Relaxed point defects in Sr3AlFO4 (I4/mcm)

Each is one defect in a periodic cell, named by the atoms that it adds and removes. Nearby atoms may have rearranged, and its site needn't be the most stable one. Unless it was free, the lattice is the bulk crystal's, which may come from another functional.

O in place of one Al atom (Al7F8O33Sr24, charge -1), loosely relaxed in r2SCAN+rVV10:
72
Lattice="-6.7211 -6.7211 0 6.7211 -6.7211 0 0 0 11.1299" pbc="T T T"
Sr 4.484 -7.848 0.037
Sr 2.241 -5.597 0.033
Sr -1.075 -11.142 0.126
Sr 1.057 -9.004 0.112
O 1.107 -11.197 1.449
O -1.124 -8.959 1.427
O -4.317 -7.689 1.634
O -2.398 -5.753 1.629
O 0.96 -4.313 1.616
O -0.938 -2.399 1.601
O 2.383 -7.706 1.719
O 4.328 -5.74 1.722
Sr 0.14 -13.21 2.682
Sr 3.064 -10.226 2.671
Sr -3.2 -9.931 2.675
Sr -0.13 -6.868 2.681
Al -3.359 -6.714 2.748
Al 3.359 -6.727 2.834
Al -0.001 -3.355 2.76
O -0.257 -9.858 3.421
O -2.403 -7.658 3.904
O -4.326 -5.759 3.898
O -0.928 -4.344 3.906
O 0.967 -2.404 3.905
O 4.313 -7.653 3.987
O 2.393 -5.799 3.973
O -0.759 -11.077 4.101
O 0.968 -9.303 4.107
F -3.325 -10.093 5.483
Sr -4.493 -7.866 5.543
Sr -2.209 -5.587 5.542
Sr 1.13 -4.489 5.51
Sr -1.121 -2.237 5.507
F -0.001 -13.438 5.64
F 3.357 -10.08 5.621
Sr -1.132 -8.945 5.615
Sr 2.256 -7.833 5.612
F 0.011 -6.751 5.567
Sr 4.471 -5.619 5.608
Sr 1.171 -11.254 5.685
O -0.984 -11.027 7.218
O 0.959 -9.115 7.221
O -2.394 -7.702 7.182
O 4.315 -7.682 7.236
O -4.292 -5.783 7.195
O 2.42 -5.761 7.226
O -0.947 -4.328 7.191
O 0.987 -2.424 7.192
Al -3.34 -6.74 8.304
Al 0.011 -3.368 8.322
Al -0.011 -10.073 8.352
Sr 3.38 -10.053 8.368
Sr 0.025 -6.719 8.367
Al 3.364 -6.721 8.386
Sr 6.691 -6.736 8.37
Sr 3.365 -3.385 8.38
O 0.965 -11.058 9.42
O -0.969 -9.103 9.446
O -4.329 -7.707 9.408
O -2.366 -5.754 9.404
O 2.387 -7.678 9.505
O 4.329 -5.757 9.509
O 0.965 -4.332 9.462
O -0.954 -2.396 9.451
Sr -2.273 -7.804 11.01
Sr -4.456 -5.623 10.992
F -3.342 -3.349 11.037
F -0.009 -0.022 11.043
F 0.009 -6.685 11.069
Sr -1.124 -4.47 11.127
F 3.33 -3.368 11.056
Sr 1.118 -2.24 11.125

O in place of one Al atom (Al7F8O33Sr24, charge -3), loosely relaxed in r2SCAN+rVV10:
72
Lattice="-6.7211 -6.7211 0 6.7211 -6.7211 0 0 0 11.1299" pbc="T T T"
Sr 4.489 -7.845 0.026
Sr 2.233 -5.594 0.019
Sr -1.106 -4.469 0.045
Sr -1.079 -11.129 0.193
O 1.064 -11.192 1.389
O -1.01 -8.944 1.373
O -4.31 -7.632 1.591
O 4.294 -5.825 1.621
O -2.405 -5.739 1.573
O 1.013 -4.214 1.578
O -0.829 -2.294 1.594
O 2.363 -7.718 1.671
Sr -3.386 -9.889 2.568
Sr -6.589 -6.616 2.616
Sr 2.748 -10.116 2.748
Al -3.333 -6.671 2.724
Sr 0.012 -7.292 2.816
Al 3.348 -6.737 2.811
Al 0.027 -3.323 2.757
O -1.724 -10.699 3.915
O -2.414 -7.658 3.877
O 2.341 -5.833 3.935
O -4.298 -5.738 3.886
O -0.911 -4.231 3.94
O 1.056 -2.397 3.889
O 4.307 -7.666 3.958
O -0.6 -11.6 4.058
O 1.032 -9.082 4.166
Sr -1.1 -8.991 5.516
Sr -2.189 -5.557 5.483
Sr 1.147 -4.491 5.507
Sr -1.112 -2.21 5.509
Sr 1.171 -11.165 5.591
Sr -4.459 -7.837 5.569
Sr 2.273 -7.821 5.633
F -0.001 -6.708 5.62
Sr 4.475 -5.606 5.576
F -6.662 -6.774 5.761
F -3.304 -3.348 5.767
F 3.297 -3.327 5.9
O -0.916 -11.068 7.193
O -2.304 -7.598 7.158
O -4.287 -5.756 7.175
O -0.89 -4.362 7.194
O 0.912 -2.345 7.209
O 0.953 -9.064 7.273
O 4.368 -7.653 7.276
O 2.361 -5.786 7.273
Sr 0.005 -13.415 8.312
Al -0.011 -10.08 8.334
Al -3.303 -6.69 8.279
Sr 0.009 -6.711 8.274
Al 0.011 -3.357 8.326
Sr 3.38 -10.044 8.37
Al 3.377 -6.705 8.389
Sr 3.383 -3.39 8.399
O 1.001 -11.02 9.412
O -1.018 -9.151 9.422
O -4.269 -7.689 9.377
O -2.365 -5.696 9.402
O 2.466 -7.709 9.515
O 4.297 -5.69 9.503
O 1.03 -4.246 9.467
O -0.987 -2.442 9.469
F 0.034 -6.669 10.887
Sr -2.228 -7.771 11.012
Sr -4.435 -5.607 10.989
F -3.328 -3.342 11.046
F -0.001 -0.006 10.967
F -3.379 -10.053 11.087
Sr 1.072 -9 11.121
Sr 1.131 -2.204 11.062

O in place of one Al atom (Al7F8O33Sr24, charge -2, atomic moments summing to 0.9 μB), loosely relaxed in r2SCAN+rVV10:
72
Lattice="-6.7211 -6.7211 0 6.7211 -6.7211 0 0 0 11.1299" pbc="T T T"
Sr 4.482 -7.847 0.018
Sr 2.231 -5.603 0.015
Sr -1.122 -4.483 0.052
Sr -1.093 -11.161 0.169
O 1.037 -11.177 1.428
O -1.029 -8.998 1.424
O -4.325 -7.666 1.61
O -2.412 -5.776 1.574
O 4.294 -5.821 1.614
O 1.005 -4.231 1.59
O -0.851 -2.314 1.595
O 2.353 -7.714 1.701
Sr -3.479 -9.944 2.594
Sr -6.599 -6.765 2.609
Al -3.34 -6.693 2.736
Sr 2.769 -10.109 2.781
Sr 0 -7.269 2.823
Al 3.361 -6.725 2.809
Al -0.005 -3.351 2.756
O -1.544 -10.61 3.807
O -0.547 -11.545 3.883
O -2.415 -7.67 3.891
O -4.306 -5.749 3.889
O 2.431 -5.742 3.941
O -0.927 -4.258 3.943
O 1.012 -2.389 3.876
O 4.339 -7.634 3.958
O 1.034 -9.066 4.178
Sr -2.2 -5.558 5.494
Sr 1.143 -4.472 5.518
Sr -1.111 -2.213 5.518
Sr 1.184 -11.152 5.595
Sr -1.078 -8.924 5.565
Sr -4.466 -7.832 5.566
F 0.016 -6.683 5.621
Sr 4.478 -5.598 5.578
Sr 2.277 -7.81 5.65
F -6.682 -6.727 5.683
F -3.373 -10.05 5.785
F -3.31 -3.338 5.753
O -0.909 -11.041 7.159
O -2.324 -7.606 7.181
O -4.298 -5.756 7.187
O -0.91 -4.351 7.199
O 0.926 -2.353 7.207
O 0.958 -9.053 7.287
O 4.387 -7.62 7.253
O 2.402 -5.749 7.251
Sr 0 -13.413 8.311
Al -0.008 -10.079 8.339
Al -3.318 -6.691 8.298
Sr 0.013 -6.69 8.308
Al 0.006 -3.356 8.327
Sr -3.333 -10.099 8.369
Al 3.387 -6.692 8.38
Sr -3.336 -3.338 8.375
O 0.99 -11.032 9.422
O -1.019 -9.162 9.439
O -4.275 -7.691 9.402
O -2.38 -5.704 9.426
O 2.457 -7.685 9.505
O 4.319 -5.692 9.491
O 1.004 -4.279 9.461
O -0.988 -2.435 9.465
F 0.022 -6.699 10.945
Sr -2.241 -7.8 11.033
Sr -4.452 -5.612 11.018
F 0.003 -0.021 10.991
F 3.373 -10.067 11.057
Sr 1.075 -9.003 11.124
F 3.331 -3.346 11.092
Sr 1.12 -2.227 11.051

Sr in place of one F atom (Al8F7O32Sr25, charge +1), loosely relaxed in r2SCAN+rVV10:
72
Lattice="-6.7211 -6.7211 0 6.7211 -6.7211 0 0 0 11.1299" pbc="T T T"
Sr -4.452 -5.587 0.159
Sr 1.12 -2.266 0.173
Sr -1.225 -11.045 0.255
Sr 4.326 -7.946 0.289
O 1.035 -10.884 1.742
O -0.924 -9.005 1.66
O -4.177 -7.754 1.709
O 2.294 -7.682 1.687
O -2.312 -5.78 1.65
O 4.101 -5.647 1.742
O 0.943 -4.388 1.653
O -1.101 -2.607 1.736
Sr -0.037 -13.339 2.717
Al 0.013 -9.939 2.831
Al -3.236 -6.738 2.801
Sr -0.004 -6.722 2.809
Al 3.216 -6.706 2.844
Al -0.027 -3.487 2.817
Sr -3.342 -3.419 2.842
Sr 3.296 -3.408 2.829
O -0.962 -10.968 3.887
O 4.247 -7.669 3.901
O -4.207 -5.747 3.899
O 0.989 -2.525 3.89
O 0.915 -9.009 4.023
O -2.298 -7.673 3.977
O 2.269 -5.802 4.013
O -0.94 -4.423 3.998
F -6.678 -6.738 5.147
Sr -4.367 -7.94 5.346
Sr 1.183 -11.113 5.433
F 3.371 -10.044 5.494
Sr 4.471 -5.591 5.498
F 3.374 -3.408 5.524
Sr -1.157 -2.273 5.455
Sr -2.217 -5.607 5.65
Sr -1.12 -8.976 5.666
Sr 2.234 -7.82 5.664
Sr 1.092 -4.512 5.662
F -0.02 -6.744 5.877
O 0.957 -2.4 7.13
O -0.845 -11.193 7.162
O 4.49 -7.59 7.229
O -4.229 -5.654 7.157
O 1.019 -9.228 7.295
O -2.562 -7.787 7.269
O 2.483 -5.736 7.255
O -1.068 -4.181 7.286
Sr -6.321 -6.783 7.376
Al 0.001 -10.207 8.377
Sr 0.014 -6.786 8.424
Al -3.428 -6.706 8.368
Al 3.451 -6.698 8.378
Sr 3.304 -3.399 8.373
Sr -3.331 -3.336 8.36
Al -0.021 -3.258 8.371
O -4.631 -7.489 9.435
O -0.966 -9.176 9.454
O 2.486 -7.718 9.464
O -2.406 -5.841 9.501
O 0.969 -4.244 9.454
O 0.842 -11.194 9.588
O 4.229 -5.649 9.596
O -0.93 -2.305 9.581
Sr 6.361 -6.639 9.826
F 0.013 -6.739 10.998
F -3.38 -3.409 11.048
F -3.407 -10.012 11.078
Sr 1.122 -8.97 11.098
Sr -2.229 -7.826 11.115
Sr 2.206 -5.588 11.106
Sr -1.116 -4.502 11.096

Sr in place of one F atom (Al8F7O32Sr25, charge +3), loosely relaxed in r2SCAN+rVV10:
72
Lattice="-6.7211 -6.7211 0 6.7211 -6.7211 0 0 0 11.1299" pbc="T T T"
Sr -1.271 -10.966 0.099
Sr 4.245 -7.986 0.112
Sr -4.249 -5.461 0.111
F -3.362 -3.363 0.054
Sr 1.269 -2.476 0.098
O 0.756 -11.2 1.584
O -0.932 -9.048 1.643
O 2.31 -7.628 1.645
O -4.457 -7.505 1.58
O 4.457 -5.94 1.579
O -2.312 -5.815 1.646
O 0.931 -4.397 1.643
O -0.757 -2.245 1.582
Al -0.031 -10.092 2.771
Al -3.361 -6.71 2.772
Sr -0.001 -6.723 2.75
Al 3.361 -6.735 2.77
Al 0.029 -3.351 2.77
Sr -3.361 -3.36 2.943
Sr 0 -0.004 2.921
Sr 3.361 -3.36 2.964
O -1.045 -10.984 3.907
O 1.01 -9.188 3.887
O 4.259 -7.758 3.895
O -2.462 -7.739 3.902
O -4.262 -5.686 3.895
O 2.462 -5.704 3.9
O -1.011 -4.257 3.886
O 1.045 -2.462 3.907
F 0 -0.001 5.412
Sr 1.115 -11.165 5.511
Sr -4.442 -7.839 5.522
Sr 4.441 -5.608 5.523
Sr -1.117 -2.279 5.509
Sr -1.134 -8.948 5.61
Sr 2.223 -7.855 5.598
Sr -2.224 -5.589 5.598
Sr 1.132 -4.499 5.613
F -3.362 -3.362 5.575
F 3.36 -3.363 5.594
F -0.001 -6.723 5.683
O -1.001 -11.079 7.194
O 4.359 -7.729 7.185
O -4.36 -5.717 7.183
O 0.998 -2.366 7.192
O 1.027 -9.262 7.292
O -2.538 -7.739 7.306
O 2.535 -5.707 7.307
O -1.03 -4.182 7.291
Sr -0.001 -0.002 7.819
Sr -3.362 -3.362 8.204
Sr 3.36 -3.362 8.217
Al -0.026 -10.198 8.383
Al 3.481 -6.766 8.383
Al -3.483 -6.68 8.382
Sr 0 -6.721 8.383
Al 0.024 -3.247 8.381
O -0.925 -9.13 9.483
O 2.428 -7.679 9.488
O -2.43 -5.767 9.487
O 0.923 -4.313 9.483
O 0.719 -11.317 9.589
O -4.606 -7.429 9.582
O 4.603 -6.015 9.583
O -0.723 -2.13 9.589
Sr -0.001 -0.005 10.629
F -0.001 -6.722 11.033
F 3.359 -3.362 10.998
Sr 1.086 -8.958 11.108
Sr -2.234 -7.808 11.094
Sr 2.232 -5.637 11.093
Sr -1.089 -4.487 11.107

Sr in place of one F atom (Al8F7O32Sr25, charge -1, atomic moments summing to 1 μB), loosely relaxed in r2SCAN+rVV10:
72
Lattice="-6.7211 -6.7211 0 6.7211 -6.7211 0 0 0 11.1299" pbc="T T T"
Sr 1.1 -8.997 0.049
Sr -2.123 -7.889 0.099
Sr 2.165 -5.625 0.125
Sr -4.372 -5.539 0.125
Sr -1.077 -4.451 0.076
F 3.387 -3.419 0.082
Sr 1.195 -2.242 0.133
F -0.029 -6.695 0.404
O 2.504 -7.79 1.612
O 1.161 -10.966 1.729
O -0.975 -9.254 1.694
O -4.142 -7.77 1.731
O -2.438 -5.626 1.746
O -1.035 -2.425 1.714
O 4.302 -5.732 1.778
O 1.011 -4.197 1.756
Sr -3.296 -10.035 2.647
Al 0.099 -10.079 2.806
Sr 3.382 -10.043 2.8
Al 3.326 -6.804 2.779
Sr -6.681 -6.718 2.83
Al -3.313 -6.69 2.845
Sr 0.002 -6.694 2.909
Al -0.026 -3.3 2.863
O -0.785 -11.08 3.932
O 0.962 -9.019 3.907
O -2.25 -7.557 3.937
O 2.278 -5.859 3.864
O 4.255 -7.701 3.994
O -4.359 -5.86 3.999
O -0.919 -4.31 4
O 0.823 -2.26 4.002
F -3.416 -9.98 5.18
Sr 4.324 -5.424 5.155
Sr -1.07 -8.937 5.534
F 6.548 -6.71 5.503
F -3.374 -3.424 5.475
Sr 2.211 -7.902 5.614
Sr -4.489 -7.828 5.6
Sr -2.202 -5.601 5.59
Sr 1.128 -4.447 5.565
Sr 1.14 -11.29 5.666
F 0.048 -6.681 5.654
Sr -1.198 -2.24 5.652
O -1.361 -10.686 7.143
O 2.491 -5.755 7.098
O 0.95 -9.275 7.185
O -2.205 -7.661 7.183
O -0.928 -4.281 7.224
O -4.083 -5.808 7.332
O 1.111 -2.47 7.297
O 3.865 -8.036 7.504
Sr 5.374 -6.174 7.68
Sr -0.078 -6.716 8.326
Al -0.017 -10.193 8.374
Al -3.07 -6.788 8.401
Al 2.951 -6.806 8.441
Sr -3.434 -3.514 8.404
Al 0.055 -3.396 8.394
Sr 3.361 -3.381 8.499
Sr -5.881 -6.979 8.829
O 1.863 -7.514 9.544
O -2.174 -5.811 9.542
O 3.921 -5.782 9.546
O 0.94 -4.425 9.513
O -0.766 -2.332 9.518
O 1.165 -10.908 9.584
O -0.959 -9.225 9.553
O -3.892 -7.855 9.56
F -3.258 -3.296 10.981
Sr -1.095 -11.325 11.112
Sr 4.587 -7.813 11.101

Sr in place of one F atom (Al8F7O32Sr25, charge -3), loosely relaxed in r2SCAN+rVV10:
72
Lattice="-6.7211 -6.7211 0 6.7211 -6.7211 0 0 0 11.1299" pbc="T T T"
Sr 1.127 -8.891 0.026
Sr -1.089 -11.152 0.076
Sr -4.311 -5.514 0.082
Sr 4.434 -7.857 0.197
F 3.42 -3.469 0.238
Sr 1.216 -2.379 0.244
F -3.287 -3.316 0.289
O -0.918 -8.996 1.668
O 2.29 -7.591 1.676
O -2.256 -5.82 1.653
O 0.904 -4.466 1.695
O 1.046 -10.895 1.784
O -4.102 -7.846 1.795
O 4.237 -5.71 1.799
O -1.059 -2.584 1.765
Sr 0.11 -13.246 2.63
Sr -3.315 -10.107 2.81
Al 0.005 -9.931 2.816
Al -3.207 -6.74 2.81
Sr 0.002 -6.702 2.818
Al 3.244 -6.712 2.847
Al -0.021 -3.49 2.84
Sr -3.335 -3.377 2.819
O -4.228 -5.725 3.819
O -1.005 -10.903 3.876
O 4.143 -7.758 3.936
O 0.984 -2.528 3.914
O 0.908 -8.969 3.985
O -2.266 -7.606 4.017
O 2.276 -5.79 4.005
O -0.938 -4.43 4.015
F 6.689 -6.711 5.018
Sr 1.152 -11.109 5.413
Sr 4.4 -5.54 5.431
F 3.312 -3.334 5.418
F 3.367 -10.058 5.47
Sr -4.447 -7.852 5.453
Sr -1.161 -2.261 5.478
Sr -1.133 -8.951 5.687
Sr 2.209 -7.838 5.689
Sr -2.23 -5.612 5.693
Sr 1.096 -4.477 5.691
F 0.001 -6.726 5.907
O -4.283 -5.705 6.906
O -1.114 -10.955 6.992
O 0.989 -9.324 7.234
O 4.293 -7.69 7.191
O 2.535 -5.665 7.228
O 0.909 -2.343 7.158
Sr -0.058 -13.262 7.332
O -2.608 -7.745 7.277
O -1.011 -4.203 7.258
Al 0.056 -10.429 8.441
Sr 3.276 -10.091 8.357
Sr -3.274 -10.045 8.385
Sr -0.209 -6.943 8.435
Al -3.742 -6.751 8.402
Al 3.389 -6.706 8.38
Al -0.011 -3.263 8.384
O -0.955 -9.221 9.435
O 2.326 -7.658 9.415
O -2.486 -5.818 9.415
O 0.961 -4.26 9.481
O 4.258 -5.833 9.639
O -0.995 -2.386 9.576
O 1.357 -10.684 9.744
O -4.154 -8.054 9.692
Sr -6.589 -6.778 9.847
F -0.032 -6.696 10.974
Sr -2.234 -7.888 11.112
Sr 2.216 -5.607 11.093
Sr -1.139 -4.49 11.072

Sr in place of one F atom (Al8F7O32Sr25, charge +2, atomic moments summing to 0.4 μB), loosely relaxed in r2SCAN+rVV10:
72
Lattice="-6.7211 -6.7211 0 6.7211 -6.7211 0 0 0 11.1299" pbc="T T T"
Sr -1.215 -11.042 0.206
Sr 4.319 -7.935 0.214
Sr -4.329 -5.515 0.209
Sr 1.214 -2.401 0.205
O 0.962 -10.947 1.69
O -0.951 -9.019 1.652
O -4.215 -7.707 1.688
O 2.292 -7.659 1.653
O -2.295 -5.785 1.651
O 4.215 -5.741 1.688
O 0.951 -4.423 1.652
O -0.963 -2.496 1.69
Al -0.005 -9.971 2.812
Al -3.248 -6.73 2.81
Sr 0 -6.722 2.791
Al 3.246 -6.715 2.812
Al 0.004 -3.472 2.813
Sr -0.002 -0.001 2.777
Sr -3.361 -3.365 2.871
Sr 3.359 -3.363 2.885
O -1.008 -10.941 3.895
O 4.223 -7.722 3.885
O -4.224 -5.723 3.885
O 1.007 -2.503 3.896
O 0.954 -9.053 3.975
O -2.333 -7.681 3.981
O 2.332 -5.763 3.982
O -0.956 -4.391 3.974
F 0 0 5.204
Sr 1.156 -11.14 5.445
Sr -1.154 -2.301 5.449
Sr -4.419 -7.878 5.453
Sr 4.42 -5.569 5.456
F -3.36 -3.361 5.563
F 3.36 -3.363 5.589
Sr -1.115 -8.951 5.66
Sr 2.229 -7.837 5.652
Sr -2.23 -5.607 5.653
Sr 1.113 -4.493 5.66
F -0.001 -6.723 5.847
O -4.399 -5.785 7.149
O -0.933 -11.123 7.158
O 4.408 -7.655 7.154
O 0.932 -2.321 7.16
O 1.033 -9.257 7.297
O -2.529 -7.746 7.307
O 2.526 -5.703 7.305
O -1.033 -4.189 7.296
Sr -6.709 -6.717 7.484
Sr -3.358 -3.361 8.312
Sr 3.36 -3.364 8.323
Al -0.005 -10.211 8.377
Al -3.492 -6.707 8.377
Sr -0.001 -6.724 8.403
Al 3.491 -6.738 8.378
Al 0.003 -3.235 8.377
O -0.963 -9.196 9.472
O 2.488 -7.71 9.474
O -2.489 -5.739 9.475
O 0.965 -4.248 9.471
O 0.84 -11.235 9.578
O -4.517 -7.556 9.575
O 4.501 -5.88 9.581
O -0.852 -2.222 9.582
Sr 6.708 -6.728 10.127
F 0 -6.722 10.973
F 3.36 -3.36 11.042
Sr 1.103 -8.957 11.088
Sr -2.234 -7.824 11.081
Sr 2.233 -5.619 11.081
Sr -1.105 -4.488 11.086
F -3.364 -3.364 11.125

Sr in place of one F atom (Al8F7O32Sr25, charge -2, atomic moments summing to 0.6 μB), loosely relaxed in r2SCAN+rVV10:
72
Lattice="-6.7211 -6.7211 0 6.7211 -6.7211 0 0 0 11.1299" pbc="T T T"
Sr 1.142 -8.959 0.009
Sr -1.132 -11.154 0.104
F 3.383 -3.391 0.102
Sr 4.411 -7.832 0.168
Sr -4.257 -5.501 0.206
Sr 1.18 -2.292 0.212
F -3.266 -3.3 0.274
O -0.916 -9.027 1.665
O 2.263 -7.605 1.664
O -2.226 -5.823 1.686
O 0.915 -4.42 1.679
O 1.07 -10.909 1.785
O -4.078 -7.825 1.774
O 4.169 -5.673 1.781
O -1.037 -2.527 1.766
Sr 0.034 -13.302 2.633
Sr -3.347 -10.089 2.791
Al 0.017 -9.962 2.818
Al -3.195 -6.745 2.837
Sr 0 -6.71 2.812
Al 3.206 -6.707 2.83
Al -0.017 -3.467 2.836
Sr -3.336 -3.344 2.838
O -0.993 -10.945 3.868
O 4.129 -7.747 3.915
O -4.204 -5.739 3.88
O 0.989 -2.511 3.915
O 0.928 -9.024 3.996
O -2.26 -7.623 4.032
O 2.239 -5.801 3.998
O -0.948 -4.407 4.01
F 6.687 -6.729 5.034
Sr 4.359 -5.534 5.391
F 3.303 -3.331 5.42
Sr 1.142 -11.166 5.463
Sr -4.456 -7.866 5.464
F -3.376 -3.383 5.517
Sr -1.179 -2.272 5.463
Sr -1.11 -8.981 5.66
Sr 2.197 -7.855 5.673
Sr -2.225 -5.612 5.687
Sr 1.08 -4.471 5.684
F -0.002 -6.727 5.887
O -1.166 -10.974 6.994
O -4.354 -5.84 7.115
O 4.231 -7.716 7.175
O 2.495 -5.672 7.237
O -1.027 -4.168 7.248
O 0.918 -2.309 7.172
O 0.984 -9.356 7.253
O -2.465 -7.746 7.284
Sr 6.489 -6.621 7.325
Al 0.041 -10.473 8.43
Sr -3.269 -10.113 8.384
Sr 3.306 -10.049 8.381
Sr -0.053 -7.005 8.423
Al -3.466 -6.755 8.373
Al 3.366 -6.71 8.373
Al -0.011 -3.244 8.377
O 2.322 -7.682 9.411
O -2.43 -5.769 9.437
O -0.921 -9.254 9.459
O 0.989 -4.215 9.472
O -4.253 -7.761 9.603
O 4.224 -5.8 9.616
O -0.969 -2.346 9.576
O 1.376 -10.847 9.717
Sr -6.568 -6.648 9.813
F -0.02 -6.718 10.975
Sr -2.209 -7.887 11.111
Sr 2.197 -5.587 11.1
Sr -1.1 -4.47 11.088

Sr in place of one F atom (Al8F7O32Sr25, charge -4, atomic moments summing to 0.5 μB), loosely relaxed in r2SCAN+rVV10:
72
Lattice="-6.7211 -6.7211 0 6.7211 -6.7211 0 0 0 11.1299" pbc="T T T"
Sr 1.121 -8.88 0.038
Sr -2.224 -7.884 0.011
Sr -1.104 -11.187 0.087
Sr 4.387 -7.893 0.212
Sr 1.214 -2.367 0.231
F 3.413 -3.471 0.26
F -3.353 -3.352 0.462
O -2.275 -5.834 1.628
O -0.916 -8.997 1.693
O 2.254 -7.542 1.668
O 0.907 -4.462 1.7
O 0.981 -10.95 1.762
O -4.103 -7.864 1.839
O 4.236 -5.708 1.826
O -1.056 -2.58 1.767
Sr 0.137 -13.29 2.611
Al 0.006 -9.952 2.822
Al -3.2 -6.731 2.813
Sr 0.001 -6.701 2.794
Al -0.026 -3.49 2.836
Sr 3.395 -3.413 2.809
Al 3.233 -6.713 2.854
Sr -3.329 -3.416 2.87
O -4.208 -5.7 3.819
O -0.996 -10.899 3.904
O 4.116 -7.78 3.935
O 0.971 -2.529 3.909
O 0.95 -9.005 3.971
O -2.228 -7.561 4.024
O 2.27 -5.799 4.016
O -0.963 -4.42 4.002
F 6.701 -6.704 5.007
F -3.377 -10.062 5.334
Sr 1.157 -11.128 5.445
Sr -4.426 -7.87 5.427
F 3.374 -10.055 5.504
Sr 4.422 -5.543 5.463
Sr -1.135 -2.233 5.477
Sr -1.124 -8.961 5.688
Sr 2.204 -7.828 5.689
Sr -2.194 -5.603 5.725
Sr 1.099 -4.475 5.707
F 0.007 -6.722 5.94
O -4.256 -5.767 6.876
O -1.142 -10.938 7.029
O 1.071 -2.443 7.068
O 0.947 -9.288 7.197
O 4.272 -7.654 7.167
O 2.564 -5.61 7.226
O -0.993 -4.094 7.215
Sr 0.017 -13.288 7.344
O -2.588 -7.772 7.279
Sr 3.379 -10.048 8.261
Sr -3.289 -10.027 8.366
Sr -0.196 -7 8.45
Al -3.738 -6.775 8.404
Al 3.383 -6.676 8.374
Al -0.025 -3.108 8.394
Al 0.115 -10.442 8.467
O 2.241 -7.556 9.391
O -2.475 -5.839 9.397
O -0.908 -9.235 9.485
O 0.911 -4.175 9.506
O -1.304 -2.546 9.594
O 1.538 -10.5 9.656
O -4.08 -8.059 9.723
O 4.256 -5.863 9.669
Sr 0.073 -0.216 9.825
F -0.041 -6.691 10.996
Sr -1.173 -4.494 11.048
Sr 2.187 -5.584 11.063
Sr -4.407 -5.501 11.101

Sr in place of one O atom (Al8F8O31Sr25, charge +2), relaxed in r2SCAN+rVV10:
72
Lattice="-6.7211 -6.7211 0 6.7211 -6.7211 0 0 0 11.1299" pbc="T T T"
Sr 1.127 -8.929 0.03
F -0.012 -6.725 0.014
Sr 1.082 -2.224 0.043
Sr -1.167 -11.158 0.063
Sr -2.285 -7.895 0.111
Sr 2.239 -5.532 0.107
Sr -1.084 -4.506 0.123
F 3.297 -3.329 0.368
O 0.941 -11.082 1.578
O -4.513 -7.514 1.635
O 4.441 -5.874 1.593
O -0.977 -2.331 1.631
O -0.862 -9.056 1.703
O 2.41 -7.703 1.675
O -2.432 -5.767 1.655
O 0.8 -4.375 1.722
Sr 3.342 -10.095 2.731
Sr -0.101 -6.714 2.654
Al 3.432 -6.727 2.725
Al 0.03 -10.138 2.77
Al -3.461 -6.675 2.772
Sr 6.687 -6.723 2.79
Al -0.093 -3.31 2.816
Sr 3.3 -3.35 2.874
O -2.544 -7.73 3.85
O 2.477 -5.683 3.811
O -0.984 -11.073 3.874
O 1.055 -9.302 3.932
O 4.295 -7.693 3.94
O 0.948 -2.418 3.919
O -4.3 -5.67 3.953
O -1.141 -4.161 3.96
Sr 2.14 -7.679 5.152
F -0.078 -6.701 5.175
Sr -1.191 -8.975 5.45
Sr -4.505 -7.869 5.535
Sr -2.263 -5.629 5.506
Sr 4.483 -5.588 5.536
Sr 1.079 -4.485 5.507
F -0.006 -0.014 5.524
Sr 1.099 -11.268 5.583
F 3.309 -3.41 5.599
Sr -1.175 -2.201 5.622
F 3.304 -10.017 5.954
O 2.221 -5.968 7.127
O -0.957 -11.112 7.203
O -2.43 -7.815 7.158
O 0.908 -2.362 7.184
O -4.264 -5.848 7.304
O -0.84 -4.458 7.265
O 4.413 -7.452 7.365
Sr 2.32 -8.805 7.802
Sr 0.014 -0.015 8.239
Al -0.206 -9.958 8.296
Sr -3.385 -10.013 8.376
Al -3.356 -6.951 8.351
Al 3.377 -6.416 8.391
Al 0.103 -3.376 8.357
Sr -0.074 -6.574 8.469
Sr -2.82 -4.093 8.578
O 1.256 -10.574 9.191
O -4.328 -7.832 9.496
O -2.319 -6.056 9.53
O 4.199 -5.409 9.505
O 1.084 -4.289 9.488
O -1.005 -2.571 9.47
O -1.163 -9.247 9.589
O 2.393 -7.405 9.566
F -0.032 -13.371 10.772
Sr 4.494 -7.844 11.057
Sr -4.543 -5.606 11.091
F -3.325 -3.412 11.098
